Relaxed structures: Fm-3m CaF2(110) on P4/nmm SnO(001)

2 cells of CaF2(110) on 3 of SnO(001), with [1-10] along [100]; the film is strained by +5.0% and −1.1% in the plane and −1.1% along its normal. The learned potential PET-MAD placed the film on the substrate, for up to three pairs of terminations. DFT then relaxed up to 6 Å on each side of the interface, with the rest of the substrate held and the rest of the film rigid, and the same atoms of each slab alone.

The strained slab of Fm-3m CaF2(110) alone (20 Ca and 40 F atoms), relaxed in r2SCAN+rVV10:
60
Lattice="3.7972 0 0 0 11.3917 0 0 0 30.24" pbc="T T F"
F 0.083 1.816 6.583
F 0.083 4.467 6.584
F 0.084 7.512 6.583
F 0.084 10.162 6.584
Ca 1.981 3.141 6.77
Ca 1.982 8.837 6.769
Ca 0.083 0.293 8.392
Ca 0.083 5.989 8.392
F 1.982 1.705 8.51
F 1.982 4.576 8.51
F 1.982 7.401 8.51
F 1.982 10.272 8.51
F 0.082 1.718 10.374
Ca 1.981 3.141 10.413
F 0.082 4.564 10.374
F 0.082 7.414 10.374
Ca 1.98 8.836 10.413
F 0.082 10.26 10.374
Ca 0.082 0.293 12.276
F 1.98 1.717 12.276
F 1.98 4.564 12.276
Ca 0.082 5.988 12.276
F 1.98 7.412 12.276
F 1.98 10.26 12.276
F 0.082 1.717 14.173
Ca 1.98 3.14 14.173
F 0.082 4.564 14.173
F 0.082 7.412 14.173
Ca 1.98 8.836 14.173
F 0.082 10.26 14.173
Ca 0.082 0.293 16.07
F 1.98 1.717 16.07
F 1.98 4.564 16.07
Ca 0.082 5.988 16.07
F 1.98 7.412 16.07
F 1.98 10.26 16.07
F 0.082 1.717 17.967
Ca 1.98 3.14 17.967
F 0.082 4.564 17.967
F 0.082 7.412 17.967
Ca 1.98 8.836 17.967
F 0.082 10.26 17.967
Ca 0.081 0.292 19.833
Ca 0.081 5.988 19.833
F 1.98 1.716 19.872
F 1.981 4.564 19.872
F 1.98 7.411 19.872
F 1.981 10.26 19.872
F 0.085 1.728 21.734
F 0.085 4.553 21.736
F 0.085 7.424 21.734
F 0.085 10.249 21.736
Ca 1.982 3.14 21.858
Ca 1.982 8.836 21.858
Ca 0.084 0.293 23.473
Ca 0.084 5.988 23.473
F 1.983 1.615 23.675
F 1.982 4.667 23.682
F 1.983 7.311 23.675
F 1.982 10.363 23.682
